Relaxed structures from a DFT study of the reaction Si-O + HBr → Si-Br + H-O of one molecule with one Si-O bond in amorphous Si2N2O

They can include metastable forms, forms that only their symmetry keeps from distorting, and reference structures, such as a clean host or a free molecule. Many lattices were held, and may come from another functional. Learned potentials proposed many of the starting structures, and made any amorphous part.

A cell of the film with the gas or its products, at a minimum along the reaction's path (1 Br, 1 H, 44 N, 22 O and 44 Si atoms), relaxed in r2SCAN+rVV10:
112
Lattice="11.0211 -0.1372 0.0608 -0.1372 10.9211 0.0347 0.0607 0.0347 10.7902" pbc="T T T"
N 10.392 7.327 0.234
H 6.517 8.095 0.208
Si 1.759 1.751 0.319
Si 2.344 7.983 0.41
N 6.688 2.088 0.467
Si 9.252 6.126 0.73
N 2.982 0.697 0.941
Si 5.671 3.45 0.91
N 9.766 4.416 0.924
N 3.093 6.483 0.942
O 5.821 6.905 0.865
Si 6.293 0.525 1.162
O 9.974 9.86 1.226
O 1.221 2.882 1.327
Si 10.714 8.444 1.465
N 1.416 8.732 1.582
Si 0.022 3.837 1.819
O 7.598 0.066 2.033
N 4.559 2.702 2.043
N 8.287 6.712 2.124
N 6.059 4.677 2.187
O 0.916 5.141 2.242
Si 6.594 6.321 2.215
O 5.159 0.1 2.259
Si 3.912 1.153 2.321
Si 2.403 5.796 2.414
O 0.75 0.668 2.83
N 10.57 7.828 3.026
N 10.231 2.784 3.125
Si 4.799 3.976 3.154
O 3.446 4.827 3.158
Si 1.244 8.334 3.248
O 6.047 7.117 3.546
Si 7.602 0.017 3.672
N 2.079 6.916 3.698
Si 9.28 6.957 3.656
Si 10.593 1.221 3.852
N 3.441 0.846 3.958
O 7.716 3.26 4.002
O 9.406 5.36 3.973
Si 1.785 0.406 4.111
Si 9.231 3.759 4.1
N 9.251 0.144 4.248
N 1.525 9.604 4.325
N 6.352 0.994 4.4
N 7.281 9.38 4.47
O 5.223 3.507 4.647
Si 6.011 8.255 4.733
Si 4.858 0.193 4.893
Si 6.574 2.615 4.942
N 4.652 9.347 4.937
N 0.743 1.395 5.108
Si 1.869 6.391 5.346
N 9.196 7.829 5.258
Si 8.773 9.552 5.29
O 9.745 3.461 5.592
O 2.661 5.033 5.748
N 0.215 6.232 5.908
Si 1.633 9.241 5.968
N 5.497 7.313 6.202
N 2.501 7.765 6.181
Si 4.125 8.316 6.243
Si 10.394 4.633 6.547
Si 10.373 7.497 6.516
O 2.364 10.569 6.538
N 4.923 0.617 6.594
N 6.949 2.689 6.606
Si 0.86 2.076 6.676
N 0.149 9.165 6.696
O 8.868 10.044 6.862
N 0.657 3.809 7.028
Si 2.355 4.072 7.049
N 2.536 2.332 7.154
N 8.863 5.039 7.332
Si 5.916 1.65 7.534
Si 7.514 3.969 7.643
Si 3.644 10.669 7.555
Si 10.291 10.214 7.7
N 10.852 1.009 7.764
Si 5.897 6.665 7.784
N 4.089 9.075 7.777
N 6.105 4.974 7.876
O 7.39 7.256 8.028
O 3.315 4.695 8.217
N 10.121 7.164 8.198
N 4.875 2.602 8.521
Si 8.672 6.366 8.464
O 6.875 0.874 8.588
Si 3.266 2.044 8.676
Si 4.826 4.269 8.777
N 3.383 0.376 9.018
N 4.658 6.886 9.139
Si 3.486 8.184 9.072
N 7.988 3.256 9.166
Si 10.549 1.723 9.323
N 10.441 9.577 9.305
Si 0.012 8.062 9.389
O 10.547 3.333 9.474
N 1.752 7.845 9.531
Si 7.627 1.716 9.768
O 2.513 2.712 9.937
N 9.135 0.957 10.048
N 8.585 5.702 10.023
Si 9.216 4.09 10.104
Br 7.516 9.034 10.29
N 0.519 1.028 10.398
N 5.041 4.538 10.487
N 3.665 9.002 10.6
Si 3.788 10.689 10.589
Si 10.126 10.671 10.615
O 5.535 0 10.662
Si 4.66 6.197 10.796

A cell of the film with the gas or its products, at a minimum along the reaction's path (1 Br, 1 H, 44 N, 22 O and 44 Si atoms), relaxed in r2SCAN+rVV10:
112
Lattice="11.0211 -0.1372 0.0608 -0.1372 10.9211 0.0347 0.0607 0.0347 10.7902" pbc="T T T"
N 10.384 7.323 0.235
Si 1.75 1.738 0.325
Si 2.34 7.974 0.415
N 6.685 2.085 0.477
Si 9.253 6.115 0.737
N 2.98 0.693 0.948
Si 5.672 3.454 0.924
N 9.768 4.408 0.932
N 3.084 6.478 0.944
O 5.803 6.884 0.895
Si 6.285 0.526 1.175
O 9.95 9.841 1.227
O 1.218 2.869 1.335
Si 10.71 8.434 1.47
N 1.409 8.728 1.584
Si 0.024 3.829 1.83
O 7.591 0.059 2.043
N 4.557 2.699 2.054
N 8.286 6.719 2.119
N 6.082 4.655 2.208
Si 6.584 6.32 2.209
O 5.151 0.097 2.267
Si 3.906 1.153 2.33
O 0.922 5.129 2.256
Si 2.408 5.792 2.418
O 0.743 0.658 2.838
N 10.568 7.82 3.032
N 10.229 2.778 3.133
Si 4.809 3.972 3.165
O 3.461 4.833 3.165
Si 1.243 8.327 3.251
O 6.065 7.099 3.568
Si 7.598 0.011 3.683
N 2.079 6.911 3.704
Si 9.272 6.952 3.657
Si 10.59 1.216 3.861
N 3.437 0.84 3.967
O 7.718 3.239 4.016
O 9.39 5.355 3.974
Si 1.781 0.399 4.117
Si 9.227 3.753 4.107
N 9.248 0.138 4.26
N 1.527 9.598 4.329
N 6.347 0.985 4.41
N 7.278 9.376 4.483
O 5.222 3.499 4.662
Si 6.014 8.243 4.742
Si 4.854 0.183 4.9
N 4.652 9.338 4.946
Si 6.571 2.605 4.953
N 0.742 1.389 5.115
Si 1.87 6.386 5.349
N 9.19 7.822 5.263
Si 8.771 9.545 5.3
O 9.746 3.459 5.598
O 2.661 5.028 5.755
N 0.214 6.226 5.91
Si 1.633 9.233 5.971
N 5.503 7.312 6.219
N 2.502 7.758 6.189
Si 4.127 8.309 6.253
Si 10.371 7.489 6.517
O 2.359 10.562 6.546
N 4.92 0.609 6.604
N 6.947 2.68 6.619
Si 10.394 4.629 6.553
Si 0.861 2.072 6.683
N 0.145 9.159 6.69
O 8.862 10.032 6.88
N 0.657 3.805 7.037
Si 2.355 4.068 7.057
N 2.538 2.327 7.159
N 8.858 5.036 7.335
Si 5.908 1.646 7.543
Si 7.511 3.965 7.65
Si 3.637 10.664 7.564
Si 10.299 10.206 7.704
N 10.855 1.002 7.771
Si 5.894 6.663 7.804
N 4.091 9.072 7.787
N 6.107 4.972 7.889
O 7.387 7.267 8.061
O 3.315 4.686 8.226
N 10.119 7.158 8.199
N 4.875 2.599 8.535
Si 8.671 6.359 8.471
O 6.87 0.857 8.6
Si 3.264 2.042 8.684
Si 4.826 4.269 8.796
N 3.384 0.374 9.027
N 4.655 6.878 9.144
Si 3.484 8.175 9.079
N 7.987 3.25 9.171
H 7.253 9.692 9.179
Si 10.547 1.711 9.332
N 10.449 9.568 9.304
Si 0.015 8.052 9.392
O 10.545 3.321 9.481
N 1.75 7.832 9.533
Si 7.623 1.718 9.781
O 2.496 2.701 9.941
N 9.126 0.946 10.045
N 8.59 5.691 10.027
Si 9.218 4.082 10.111
N 0.506 1.013 10.413
Br 7.465 8.971 10.4
N 5.039 4.536 10.5
N 3.653 9 10.602
Si 3.785 10.683 10.598
Si 10.108 10.652 10.614
O 5.536 -0.005 10.668
Si 4.678 6.208 10.816

A cell of the film after the reaction (1 Br, 1 H, 44 N, 22 O and 44 Si atoms), relaxed in r2SCAN+rVV10:
112
Lattice="11.0211 -0.1372 0.0608 -0.1372 10.9211 0.0347 0.0607 0.0347 10.7902" pbc="T T T"
N 10.356 7.32 0.176
Si 1.785 1.73 0.253
Si 2.282 8.053 0.34
N 6.637 2.118 0.372
Br 6.182 7.591 0.442
Si 9.291 6.05 0.652
N 3.077 0.729 0.836
N 9.803 4.344 0.819
Si 5.671 3.519 0.859
N 3.1 6.56 0.895
Si 6.329 0.549 1.09
O 9.823 9.812 1.163
O 1.282 2.871 1.275
Si 10.605 8.414 1.444
N 1.325 8.732 1.536
Si 0.055 3.817 1.737
O 7.632 0.062 1.933
N 4.573 2.77 1.992
N 8.404 6.589 2.022
N 6.003 4.82 2.143
O 0.92 5.161 2.094
O 5.194 0.162 2.181
Si 3.941 1.199 2.256
Si 2.368 5.833 2.356
Si 6.791 6.318 2.508
O 0.801 0.682 2.771
H 4.7 7.802 2.754
N 10.457 7.853 3.018
N 10.284 2.805 3.079
Si 4.773 4.038 3.108
O 3.407 4.863 3.108
O 5.465 7.405 3.205
Si 1.127 8.345 3.217
Si 7.663 0.028 3.588
N 2.027 6.94 3.636
Si 9.124 6.948 3.718
Si 10.642 1.243 3.79
N 3.48 0.838 3.882
O 7.752 3.342 3.917
O 9.573 5.371 3.967
Si 1.82 0.404 4.066
Si 9.292 3.792 4.059
O 7.341 6.762 4.119
N 9.3 0.181 4.165
N 6.413 1.027 4.3
N 1.497 9.609 4.29
N 7.369 9.389 4.372
O 5.251 3.544 4.572
Si 6.185 8.147 4.661
Si 4.933 0.19 4.808
Si 6.617 2.654 4.843
N 4.782 9.362 4.876
N 0.775 1.401 5.056
Si 8.853 9.587 5.229
Si 1.898 6.417 5.302
N 9.334 7.921 5.299
O 9.75 3.452 5.565
O 2.701 5.054 5.683
N 0.279 6.262 5.935
Si 1.687 9.26 5.931
N 5.542 7.306 6.133
N 2.578 7.789 6.1
Si 4.204 8.355 6.147
O 2.441 10.607 6.431
N 4.98 0.653 6.499
N 6.972 2.725 6.516
Si 10.412 4.659 6.485
Si 10.45 7.541 6.527
Si 0.889 2.084 6.62
N 0.279 9.169 6.791
O 8.956 10.136 6.783
N 0.678 3.816 6.95
Si 2.37 4.08 6.967
N 2.572 2.343 7.067
N 8.856 5.09 7.242
Si 5.949 1.683 7.445
Si 3.713 10.701 7.459
Si 7.535 3.999 7.554
N 10.936 1.002 7.748
Si 5.889 6.694 7.725
N 4.124 9.101 7.701
Si 10.338 10.228 7.677
N 6.127 5.007 7.814
O 3.314 4.674 8.162
N 10.099 7.183 8.17
O 7.34 7.326 8.152
N 4.91 2.632 8.449
Si 8.654 6.385 8.413
O 6.877 0.881 8.511
Si 3.298 2.068 8.591
Si 4.844 4.292 8.687
N 3.489 0.408 8.935
Si 3.402 8.213 8.949
N 4.519 6.865 8.966
N 8.011 3.255 9.062
Si 10.577 1.699 9.288
N 10.351 9.581 9.288
O 10.579 3.308 9.37
Si -0.036 8.081 9.355
N 1.701 7.86 9.469
Si 7.624 1.736 9.682
O 2.482 2.688 9.837
N 8.621 5.66 9.941
N 9.12 0.972 10.006
Si 9.253 4.063 10.001
N 0.503 1.001 10.409
N 5.037 4.591 10.415
N 3.596 9.042 10.485
Si 3.892 10.7 10.495
Si 4.534 6.221 10.618
Si 10.079 10.669 10.593
O 5.552 10.752 10.647
